Relaxed crystal structures

W3TcC4 (P-6m2), relaxed in r2SCAN:
{"group": "P-6m2", "cell": {"a": 5.803, "c": 2.813}, "sites": [["Tc", "1a", 0, 0, 0], ["W", "3j", 0.5, 0.5, 0], ["C", "3k", 0.1667, 0.8333, 0.5], ["C", "1f", "2/3", "1/3", 0.5]]}

W3MoC4 (Fmm2), relaxed in r2SCAN:
{"group": "Fmm2", "cell": {"a": 5.823, "b": 5.663, "c": 10.088}, "sites": [["Mo", "4a", 0, 0, 0], ["W", "4a", 0, 0, 0.4994], ["W", "8d", 0.2491, 0, 0.25], ["C", "8c", 0, 0.2509, 0.1669], ["C", "8b", 0.25, 0.25, 0.4161]]}

Ti3TaC4 (I4/mmm), relaxed in r2SCAN:
{"group": "I4/mmm", "cell": {"a": 4.367, "c": 8.725}, "sites": [["Ta", "2a", 0, 0, 0], ["Ti", "2b", 0, 0, 0.5], ["Ti", "4d", 0, 0.5, 0.25], ["C", "4c", 0, 0.5, 0], ["C", "4e", 0, 0, 0.251]]}

W3MoC4 (Imm2), relaxed in r2SCAN:
{"group": "Imm2", "cell": {"a": 2.912, "b": 11.325, "c": 5.045}, "sites": [["Mo", "2a", 0, 0, 0], ["W", "2b", 0, 0.5, 0.0017], ["W", "4d", 0, 0.2497, 0.0008], ["C", "4d", 0, 0.125, 0.3353], ["C", "4d", 0, 0.375, 0.3329]]}

VW3C4 (P63/mmc), relaxed in r2SCAN:
{"group": "P6_3/mmc", "cell": {"a": 2.936, "c": 21.489}, "sites": [["V", "2a", 0, 0, 0], ["W", "4f", "2/3", "1/3", 0.1185], ["W", "2d", "2/3", "1/3", 0.25], ["C", "4f", "1/3", "2/3", 0.0571], ["C", "4f", "1/3", "2/3", 0.185]]}

W3MoC4 (P-6m2), relaxed in PBEsol:
{"group": "P-6m2", "cell": {"a": 5.793, "c": 2.823}, "sites": [["Mo", "1a", 0, 0, 0], ["W", "3j", 0.4997, 0.5003, 0], ["C", "3k", 0.1673, 0.8327, 0.5], ["C", "1f", "2/3", "1/3", 0.5]]}

W3MoC4 (P-6m2), relaxed in r2SCAN:
{"group": "P-6m2", "cell": {"a": 2.912, "c": 11.324}, "sites": [["Mo", "1a", 0, 0, 0], ["W", "1b", 0, 0, 0.5], ["W", "2g", 0, 0, 0.2495], ["C", "2h", "1/3", "2/3", 0.1249], ["C", "2h", "1/3", "2/3", 0.3749]]}

W3MoC4 (P63/mmc), relaxed in r2SCAN:
{"group": "P6_3/mmc", "cell": {"a": 2.947, "c": 22.03}, "sites": [["Mo", "2a", 0, 0, 0], ["W", "4f", "2/3", "1/3", 0.1221], ["W", "2d", "2/3", "1/3", 0.25], ["C", "4f", "1/3", "2/3", 0.062], ["C", "4f", "1/3", "2/3", 0.1866]]}
